Relaxed surfaces of MnSe (P63/mmc)

Miller indices refer to the conventional cell with roughly a = 3.9 Å, c = 6.2 Å. A slab's termination, or an adsorbate's site, needn't be the most stable one. Unless it was free, the lattice is the bulk crystal's, which may come from another functional.

A (10-10) slab (10 Mn and 10 Se atoms), relaxed in r2SCAN:
20
Lattice="3.8124 0 0 0 6.2718 0 0 0 29.6876" pbc="T T F"
Se 0 4.703 7.165
Mn 1.906 3.297 8.32
Mn 1.906 6.109 8.32
Se 0 1.567 9.222
Se 1.906 4.703 10.543
Mn 0 0.021 11.535
Mn 0 3.114 11.535
Se 1.906 1.568 12.625
Se 0 4.704 13.757
Mn 1.906 0 14.844
Mn 1.906 3.136 14.844
Se 0 1.568 15.931
Se 1.906 4.704 17.063
Mn 0 3.158 18.152
Mn 0 6.251 18.153
Se 1.906 1.569 19.145
Se 0 4.704 20.466
Mn 1.906 0.163 21.368
Mn 1.906 2.974 21.368
Se 0 1.569 22.522

A (10-12) slab (12 Mn and 12 Se atoms), relaxed in r2SCAN:
24
Lattice="3.8124 0 0 0 9.1071 0 0 0 26.4067" pbc="T T F"
Se 1.906 0.183 7.151
Mn 0 1.939 7.635
Se 1.906 4.063 7.723
Mn 1.906 6.734 7.783
Se 0 6.976 9.465
Mn 0 4.271 9.646
Mn 1.906 8.96 9.754
Se 0 1.673 10.244
Se 1.906 4.587 11.655
Mn 1.906 1.949 12.135
Mn 0 6.409 12.102
Se 1.906 8.344 12.4
Se 0 2.22 14.007
Mn 1.906 4.155 14.304
Mn 0 8.615 14.272
Se 0 5.977 14.751
Se 1.906 8.891 16.163
Mn 0 1.604 16.652
Mn 1.906 6.293 16.761
Se 1.906 3.588 16.942
Mn 0 3.829 18.624
Se 0 6.501 18.683
Mn 1.906 8.625 18.772
Se 0 1.274 19.256

A (20-23) slab (36 Mn and 36 Se atoms), relaxed in r2SCAN:
72
Lattice="7.6248 0 0 1.9062 15.9828 0 0 0 25.9403" pbc="T T F"
Se 5.719 9.26 7.699
Se 1.905 9.451 7.732
Se 5.702 13.029 7.733
Se 1.89 13.166 7.818
Mn 1.896 15.592 7.922
Mn 3.912 11.132 7.977
Mn 7.52 11.142 7.98
Mn 5.719 6.989 8.739
Mn 1.906 7.083 8.697
Se 1.959 0.714 8.843
Se 5.656 0.695 8.879
Se 5.725 4.433 9.018
Se 1.895 4.486 9.022
Mn 3.8 2.599 9.148
Mn 7.618 2.461 9.225
Mn 3.949 13.77 9.543
Mn 7.46 13.789 9.539
Se 3.806 7.518 10.357
Se 7.633 7.514 10.358
Mn 1.898 9.513 10.374
Mn 5.72 9.466 10.362
Se 3.816 11.329 10.602
Se 7.61 11.339 10.6
Mn 3.809 4.907 11.001
Mn 7.634 4.892 10.999
Se 1.917 14.478 11.507
Se 5.709 14.477 11.499
Mn 5.725 0.329 11.63
Mn 1.897 0.354 11.57
Se 3.806 2.3 11.741
Se 7.626 2.308 11.792
Mn 1.913 11.944 12.358
Mn 5.706 11.898 12.383
Se 1.909 5.47 12.847
Se 5.721 5.454 12.839
Mn 3.812 7.383 12.97
Mn 7.625 7.383 12.97
Se 1.903 9.313 13.102
Se 5.715 9.297 13.093
Mn 5.712 2.823 13.583
Mn 1.919 2.869 13.558
Se 7.623 12.459 14.148
Se 3.818 12.467 14.199
Mn 1.899 14.437 14.311
Se 1.916 0.29 14.441
Se 5.708 0.289 14.433
Mn 5.727 14.413 14.37
Mn 3.816 9.86 14.939
Mn 7.616 9.875 14.941
Se 3.808 3.437 15.338
Se 7.639 3.428 15.34
Mn 1.905 5.301 15.578
Mn 5.727 5.254 15.566
Se 3.819 7.249 15.584
Se 7.617 7.253 15.582
Mn 0.165 0.978 16.401
Mn 3.676 0.997 16.397
Mn 7.631 12.306 16.715
Mn 3.825 12.168 16.792
Se 1.899 10.334 16.922
Se 5.73 10.281 16.918
Se 1.969 14.072 17.061
Se 5.666 14.053 17.098
Mn 5.719 7.684 17.243
Mn 1.905 7.778 17.201
Mn 3.713 3.634 17.964
Mn 7.729 3.625 17.96
Mn 7.634 15.158 18.019
Se 5.735 1.601 18.122
Se 1.923 1.738 18.207
Se 5.719 5.316 18.208
Se 1.905 5.506 18.241

A (11-24) slab (18 Mn and 18 Se atoms), relaxed in r2SCAN:
36
Lattice="6.6033 0 0 0 9.8728 0 0 0 23.9674" pbc="T T F"
Se 0.906 4.532 7.072
Se 5.7 9.468 7.071
Mn 6.508 2.058 7.43
Mn 0.097 6.995 7.43
Se 4.294 2.957 8.272
Se 2.311 7.893 8.272
Mn 3.589 0.345 8.412
Mn 3.017 5.282 8.413
Mn 6.523 4.051 9.508
Mn 0.081 8.988 9.508
Se 1.199 1.512 9.559
Se 5.404 6.447 9.558
Mn 3.368 2.507 10.735
Mn 3.235 7.444 10.735
Se 4.438 0.033 10.824
Se 2.165 4.969 10.824
Mn 0 1.04 11.984
Se 5.513 3.508 11.984
Mn 0 5.976 11.984
Se 1.09 8.444 11.983
Se 2.165 2.047 13.143
Se 4.438 6.983 13.143
Mn 3.368 4.509 13.233
Mn 3.235 9.446 13.233
Se 5.404 0.568 14.408
Se 1.199 5.506 14.41
Mn 6.522 2.964 14.46
Mn 0.08 7.902 14.459
Mn 3.014 1.735 15.555
Mn 3.586 6.67 15.554
Se 4.293 4.06 15.696
Se 2.309 8.996 15.696
Mn 0.095 0.022 16.537
Mn 6.506 4.958 16.537
Se 0.903 2.485 16.897
Se 5.698 7.421 16.896

A (10-11) slab (20 Mn and 20 Se atoms), relaxed in r2SCAN:
40
Lattice="7.3396 0 0 -1.9803 7.3631 0 0 0 28.8877" pbc="T T F"
Mn 5.18 7.297 7.928
Se 2.86 6.694 8.229
Se 3.915 3.009 8.267
Mn 1.774 4.339 8.75
Se 0.331 2.144 8.783
Se -0.521 5.73 8.788
Mn 2.63 0.81 8.852
Mn 5.268 1.543 9.984
Mn 4.374 4.971 9.962
Se 2.027 4.488 11.328
Se 3.032 0.822 11.38
Mn 0.654 2.14 11.525
Mn -0.327 5.847 11.499
Se 4.685 7.175 11.688
Se 5.709 3.513 11.763
Mn 3.376 2.899 13.02
Mn 2.418 6.552 12.975
Se 1.029 2.254 14.197
Se 0.05 5.933 14.19
Mn 5.073 7.28 14.397
Mn 6.055 3.609 14.491
Se 4.739 1.271 14.691
Se 3.738 4.956 14.698
Mn 2.392 0.626 15.868
Mn 1.369 4.336 15.912
Se 0.059 0.013 17.125
Se -0.897 3.714 17.2
Mn 5.114 1.385 17.362
Mn 4.115 5.041 17.389
Se 2.736 2.703 17.507
Se 1.761 6.401 17.559
Mn 0.5 1.982 18.904
Mn -0.586 5.917 18.925
Mn 3.138 2.715 20.036
Se 5.437 1.382 20.104
Se 4.309 5.158 20.1
Mn 2.014 6.549 20.138
Se 1.853 0.517 20.621
Se 0.928 4.195 20.659
Mn 5.948 3.592 20.96

A (20-21) slab (28 Mn and 28 Se atoms), relaxed in r2SCAN:
56
Lattice="7.6248 0 0 1.9062 12.9709 0 0 0 25.4551" pbc="T T F"
Se 1.896 4.806 7.302
Se 5.73 4.805 7.297
Mn 7.617 0.011 7.924
Mn 3.816 3.17 8.015
Mn 7.621 3.112 8.137
Se 1.969 1.292 8.504
Se 5.655 1.301 8.526
Mn 3.812 5.853 8.775
Mn 7.627 5.852 8.78
Se 1.907 10.711 8.786
Se 5.721 10.762 8.79
Mn 3.903 9.164 9.697
Mn 7.538 9.164 9.701
Se 1.909 7.35 10.065
Se 5.717 7.263 10.108
Mn 3.948 12.087 10.2
Mn 7.49 12.089 10.215
Se 3.811 3.93 10.563
Se 7.627 3.963 10.604
Mn 1.892 2.12 11.104
Mn 5.732 2.13 11.155
Se 7.625 0.345 11.719
Se 3.81 0.386 11.776
Mn 1.92 5.234 11.911
Mn 5.707 5.197 11.972
Se 3.82 10.05 12.124
Se 7.618 10.05 12.125
Mn 1.904 8.26 12.688
Mn 5.721 8.255 12.767
Se 3.805 6.465 13.331
Se 7.632 6.465 13.33
Mn 1.918 11.318 13.483
Mn 5.705 11.281 13.544
Se 1.909 3.158 13.679
Se 5.718 3.199 13.736
Mn 7.611 1.414 14.3
Mn 3.827 1.424 14.351
Se 3.814 12.585 14.892
Se 7.623 12.551 14.851
Mn 7.759 4.426 15.24
Mn 3.676 4.428 15.255
Se 1.907 9.252 15.347
Se 5.716 9.165 15.39
Mn 3.722 7.351 15.758
Mn 7.712 7.351 15.754
Se 1.903 5.753 16.665
Se 5.718 5.804 16.669
Mn 3.813 10.662 16.68
Mn 7.622 10.663 16.675
Se 7.689 2.243 16.929
Se 3.749 2.252 16.951
Mn 5.722 0.432 17.318
Mn 1.903 0.374 17.44
Mn 5.726 3.533 17.531
Se 1.895 11.709 18.158
Se 5.729 11.709 18.153
